Relaxed surfaces of AgBi3 (Imm2)

Miller indices refer to the conventional cell with roughly a = 3.4 Å, b = 12.5 Å, c = 5.6 Å. A slab's termination, or an adsorbate's site, needn't be the most stable one. Unless it was free, the lattice is the bulk crystal's, which may come from another functional.

A (010) slab (2 Ag and 6 Bi atoms), relaxed in r2SCAN with the first 2 atoms held:
8
Lattice="3.3576 0 0 0 5.4489 0 0 0 25.4928" pbc="T T F"
Bi 0 3.485 11.975
Bi 1.679 0.76 13.518
Bi 0 4.002 7.251
Ag 1.679 2.961 9.464
Bi 0 0.408 9.67
Bi 1.679 3.132 15.823
Ag 0 0.237 16.029
Bi 1.679 1.278 18.242

A (010) slab (2 Ag and 6 Bi atoms), relaxed in r2SCAN with the first 4 atoms held:
8
Lattice="3.3576 0 0 0 5.4489 0 0 0 25.4928" pbc="T T F"
Bi 0 4.002 6.001
Ag 1.679 2.961 8.214
Bi 0 0.408 8.42
Bi 0 3.485 10.725
Bi 1.679 0.771 12.419
Bi 1.679 3.136 14.684
Ag 0 0.236 14.913
Bi 1.679 1.285 17.114

A (010) slab with O added as an adsorbate (4 Ag, 12 Bi and 1 O atoms), relaxed in r2SCAN with the first 8 atoms held:
17
Lattice="3.3576 5.4489 0 -3.3576 5.4489 0 0 0 25.4928" pbc="T T F"
Bi 0 4.002 6.001
Bi 0 9.451 6.001
Ag -1.679 2.961 8.214
Ag 1.679 2.961 8.214
Bi 0 0.408 8.42
Bi 0 5.857 8.42
Bi 0 3.485 10.725
Bi 0 8.933 10.725
Bi -1.679 5.976 12.086
Bi 1.679 6.585 12.477
Ag -3.073 5.851 14.681
Ag -0.284 5.851 14.681
Bi -1.679 2.947 14.981
Bi 1.679 3.444 15.053
Bi 1.679 5.961 16.937
O 1.679 2.79 17.077
Bi -1.679 6.152 17.283

A (010) slab (4 Ag and 12 Bi atoms), relaxed in r2SCAN with the first 8 atoms held:
16
Lattice="3.3576 5.4489 0 -3.3576 5.4489 0 0 0 25.4928" pbc="T T F"
Bi 0 4.002 6.001
Bi 0 9.451 6.001
Ag -1.679 2.961 8.214
Ag 1.679 2.961 8.214
Bi 0 0.408 8.42
Bi 0 5.857 8.42
Bi 0 3.485 10.725
Bi 0 8.933 10.725
Bi -1.679 5.918 12.085
Bi 1.679 6.662 12.518
Ag -3.077 5.702 14.685
Ag -0.281 5.702 14.685
Bi 1.679 3.324 14.958
Bi -1.679 2.855 15.118
Bi 1.679 5.793 16.993
Bi -1.679 6.637 17.107

A (010) slab (3 Ag and 9 Bi atoms), relaxed in r2SCAN+rVV10 with the first 6 atoms held:
12
Lattice="3.3576 0 0 0 5.4489 0 0 0 31.782" pbc="T T F"
Bi 0 3.48 11.977
Bi 1.679 0.756 13.518
Ag 0 0.002 15.891
Bi 1.679 2.91 15.891
Bi 1.679 0.756 18.264
Bi 0 3.48 19.805
Bi 0 3.931 7.342
Ag 1.679 2.932 9.536
Bi 0 0.393 9.713
Bi 0 0.393 22.069
Ag 1.679 2.932 22.246
Bi 0 3.931 24.44

A (011) slab (3 Ag and 9 Bi atoms), relaxed in r2SCAN+rVV10 with the first 4 atoms held:
12
Lattice="3.3576 0 0 1.6788 6.8526 0 0 0 27.3798" pbc="T T F"
Bi 1.679 4.645 12.23
Ag 3.358 2.167 12.482
Bi 1.679 0.289 14.117
Bi 1.679 3.323 15.15
Bi 1.683 2.118 7.376
Ag 1.682 6.594 7.663
Bi 3.359 4.681 9.079
Bi 1.679 0.917 10.258
Bi 1.682 6.363 17.25
Ag 3.36 3.8 17.645
Bi 1.683 1.908 19.246
Bi 1.681 5.01 20.041

A (031) slab (5 Ag and 15 Bi atoms), relaxed in r2SCAN+rVV10 with the first 9 atoms held:
20
Lattice="3.3576 0 0 1.6788 10.3121 0 0 0 31.5118" pbc="T T F"
Ag 0 0.002 11.974
Bi 1.679 2.307 13.747
Bi 1.679 6.365 13.875
Bi 3.358 9.464 14.315
Ag 3.358 4.321 15.296
Bi 1.679 6.625 17.069
Bi 3.358 0.372 17.197
Bi 1.679 3.471 17.637
Ag 3.358 8.639 18.619
Bi 3.367 8.099 7.536
Ag 1.689 6.068 8.738
Bi 1.679 2.051 10.616
Bi 3.361 8.288 10.608
Bi 3.376 5.024 10.881
Bi 3.314 5.39 20.266
Bi 3.34 0.938 20.414
Bi 1.68 8.201 21.184
Ag 1.65 3.207 21.448
Bi 3.33 4.961 23.387
Bi 3.329 1.873 23.603

A (121) slab (6 Ag and 18 Bi atoms), relaxed in r2SCAN+rVV10 with the first 8 atoms held:
24
Lattice="6.4003 0 0 -1.4388 6.907 0 0 0 28.1498" pbc="T T F"
Ag 1.441 4.54 12.434
Bi 4.402 0.222 12.475
Bi 4.797 4.501 12.522
Bi 1.202 1.625 13.113
Ag -0.321 3.358 15.037
Bi 3.036 3.318 15.124
Bi 1.202 5.946 15.078
Bi 5.841 0.442 15.715
Bi 1.115 6.325 6.859
Bi 0.91 1.973 7.019
Ag 4.878 0.715 7.667
Bi 4.03 4.495 7.892
Bi -0.655 6.637 9.366
Bi 1.722 3.226 9.814
Ag 2.289 6.092 9.82
Bi 4.636 2.414 10.15
Ag 4.665 2.384 17.615
Bi 1.801 1.437 17.697
Bi 0.564 4.217 18.006
Bi 3.836 5.75 18.708
Ag 3.67 0.925 19.923
Bi 4.888 3.401 20.423
Bi 0.725 0.561 20.484
Bi 1.478 5.141 20.815

A (101) slab (12 Ag and 36 Bi atoms), relaxed in r2SCAN+rVV10 with the first 24 atoms held:
48
Lattice="6.4003 0 0 0 12.5754 0 0 0 31.6108" pbc="T T F"
Bi 2.64 2.373 12.947
Bi 5.841 3.914 12.947
Bi 5.841 8.661 12.947
Bi 2.64 10.202 12.947
Ag 1.118 0 13.981
Ag 4.318 6.288 13.981
Bi 4.475 0 14.077
Bi 1.274 6.288 14.077
Bi 0.879 2.373 15.805
Bi 4.079 3.914 15.805
Bi 4.079 8.661 15.805
Bi 0.879 10.202 15.805
Ag 5.757 0 16.839
Ag 2.557 6.288 16.839
Bi 2.713 0 16.936
Bi 5.913 6.288 16.936
Bi 5.518 2.373 18.664
Bi 2.318 3.914 18.664
Bi 2.318 8.661 18.664
Bi 5.518 10.202 18.664
Ag 3.996 0 19.698
Ag 0.796 6.288 19.698
Bi 0.952 0 19.794
Bi 4.152 6.288 19.794
Bi 5.843 1.526 7.211
Bi 2.643 4.761 7.211
Ag 3.735 0.122 8.56
Ag 0.535 6.166 8.56
Bi 4.092 7.047 8.626
Bi 0.892 11.816 8.626
Bi 3.474 2.819 9.431
Bi 0.274 3.469 9.431
Bi 1.357 8.372 10.255
Bi 4.557 10.492 10.255
Ag 2.55 0.009 11.151
Bi 6.049 0.474 11.244
Bi 2.849 5.814 11.244
Ag 5.75 6.279 11.151
Bi 3.719 2.668 21.388
Bi 0.519 3.62 21.388
Bi 1.269 8.603 22.001
Bi 4.469 10.26 22.001
Ag 2.826 0.133 22.233
Ag 6.026 6.155 22.233
Bi 6.305 0.012 22.847
Bi 3.105 6.276 22.847
Bi 5.279 8.158 24.115
Bi 2.079 10.706 24.115

A (021) slab (7 Ag and 21 Bi atoms), relaxed in r2SCAN+rVV10 with the first 13 atoms held:
28
Lattice="3.3576 0 0 0 16.6404 0 0 0 29.9958" pbc="T T F"
Ag 1.679 10.106 12.333
Bi 1.679 15.342 12.397
Bi 1.679 1.906 12.471
Bi 1.679 5.857 13.407
Ag 0 3.57 14.391
Bi 0 8.806 14.456
Bi 0 12.01 14.53
Bi 0 15.962 15.466
Bi 1.679 2.27 16.515
Ag 1.679 13.674 16.45
Bi 1.679 5.474 16.589
Bi 1.679 9.426 17.525
Ag 0 7.138 18.509
Bi 0 8.79 7.646
Ag 1.679 6.538 8.359
Bi 1.679 2.069 9.335
Bi 0 5.023 10.179
Ag 0 16.537 10.33
Bi 0 8.285 10.673
Bi 0 12.407 11.469
Bi 0 12.34 18.561
Bi 0 15.58 18.76
Bi 0 3.606 19.513
Ag 1.679 1.173 20.01
Bi 1.679 9.549 20.596
Bi 1.679 6.444 20.895
Bi 0 16.123 21.962
Bi 0 2.524 22.402

A (051) slab (7 Ag and 21 Bi atoms), relaxed in r2SCAN+rVV10 with the first 18 atoms held:
28
Lattice="3.3576 0 0 1.6788 15.0034 0 0 0 32.471" pbc="T T F"
Bi 3.358 4.801 11.54
Bi 1.679 1.681 11.797
Bi 3.358 12.698 12.571
Ag 0 0.002 13.636
Bi 3.358 9.748 13.823
Bi 1.679 6.628 14.081
Bi 1.679 2.642 14.855
Ag 3.358 4.949 15.92
Bi 3.358 14.695 16.107
Bi 1.679 11.576 16.364
Bi 1.679 7.59 17.138
Ag 3.358 9.897 18.203
Bi 1.679 4.639 18.39
Bi 3.358 1.52 18.648
Bi 1.679 12.537 19.422
Ag 3.358 14.844 20.487
Bi 1.679 9.586 20.674
Bi 3.358 6.467 20.931
Bi 3.358 7.022 7.582
Ag 1.679 5.322 9.216
Bi 3.357 12.006 9.615
Bi 3.355 7.904 10.528
Ag 1.677 10.24 11.305
Bi 3.356 2.636 21.669
Ag 1.678 4.857 22.854
Bi 1.679 14.847 22.914
Bi 3.354 7.617 23.855
Bi 3.356 4.943 25.256

A (141) slab (7 Ag and 21 Bi atoms), relaxed in r2SCAN+rVV10 with the first 10 atoms held:
28
Lattice="6.4003 0 0 0.3226 8.4982 0 0 0 28.2279" pbc="T T F"
Ag 0.002 -0.001 11.706
Bi 3.681 8.433 11.778
Bi 1.524 2.451 12.538
Bi 4.724 3.591 13.575
Ag 4.963 6.574 13.821
Bi 1.92 6.51 13.893
Bi 6.163 0.528 14.653
Bi 2.963 1.668 15.69
Ag 3.202 4.651 15.936
Bi 6.559 4.587 16.008
Bi 0.284 3.442 7.358
Bi 3.686 0.786 7.563
Ag 3.332 3.756 7.828
Bi 5.25 5.964 8.239
Bi 1.9 7.677 9.253
Ag 1.853 2.143 9.591
Bi 5.243 2.117 9.813
Bi 2.93 4.796 10.547
Bi 6.271 5.611 11.251
Bi 4.86 7.097 16.832
Bi 1.827 8.058 17.942
Ag 1.444 2.732 17.994
Bi 4.709 2.692 18.333
Bi 2.865 5.165 19.107
Bi 5.691 6.877 19.86
Ag 0.168 1.071 20.075
Bi 3.183 0.763 20.267
Bi 0.463 3.913 20.593

A (112) slab (14 Ag and 42 Bi atoms), relaxed in r2SCAN+rVV10 with the first 20 atoms held:
56
Lattice="8.5043 0 0 -2.9405 12.9673 0 0 0 29.0639" pbc="T T F"
Bi 3.768 2.773 12.233
Bi -1.955 9.256 12.233
Ag 6.758 3.04 12.305
Ag 1.036 9.524 12.305
Bi 0.761 4.148 13.532
Bi 4.832 5.523 13.489
Bi 3.543 10.631 13.532
Bi -0.89 12.006 13.489
Bi 5.756 1.05 14.319
Bi 0.034 7.534 14.319
Ag 0.242 1.317 14.391
Ag 3.024 7.801 14.391
Bi 2.749 2.425 15.618
Bi 6.821 3.8 15.575
Bi 5.531 8.909 15.618
Bi 1.098 10.284 15.575
Bi 2.022 5.811 16.405
Bi 4.804 12.295 16.405
Ag 5.012 6.079 16.478
Ag -0.71 12.562 16.478
Bi 0.373 2.58 7.101
Bi 4.721 4.811 7.702
Bi 3.232 9.564 7.729
Bi 3.068 12.905 7.67
Ag 2.524 6.764 8.285
Ag 0.363 0.061 8.427
Bi -0.233 6.171 8.412
Bi 3.11 0.671 8.931
Bi 6.67 2.577 9.173
Bi 2.127 3.945 9.212
Bi 5.106 7.534 9.448
Bi 0.674 9.046 9.357
Bi 4.329 11.275 10.062
Ag -1.128 11.319 10.201
Ag 5.076 4.747 10.571
Bi 0.573 1.244 11.48
Bi -0.912 6.003 11.5
Bi 2.664 7.04 11.498
Bi 1.502 12.418 11.542
Bi 0.336 2.528 17.592
Bi 2.873 8.701 17.582
Bi -1.208 7.311 18.111
Ag 1.23 11.408 18.343
Ag 6.533 4.451 18.487
Bi 3.786 1.38 18.608
Bi -1.903 11.114 19.008
Bi 6.97 0.129 19.431
Bi 0.841 5.231 19.406
Bi 4.165 5.817 19.451
Ag 3.947 10.114 20.047
Bi 1.067 9.104 20.211
Ag -0.519 2.75 20.401
Bi 1.667 0.669 20.675
Bi 5.895 8.09 20.694
Bi 5.171 3.223 20.774
Bi 1.749 11.874 21.215
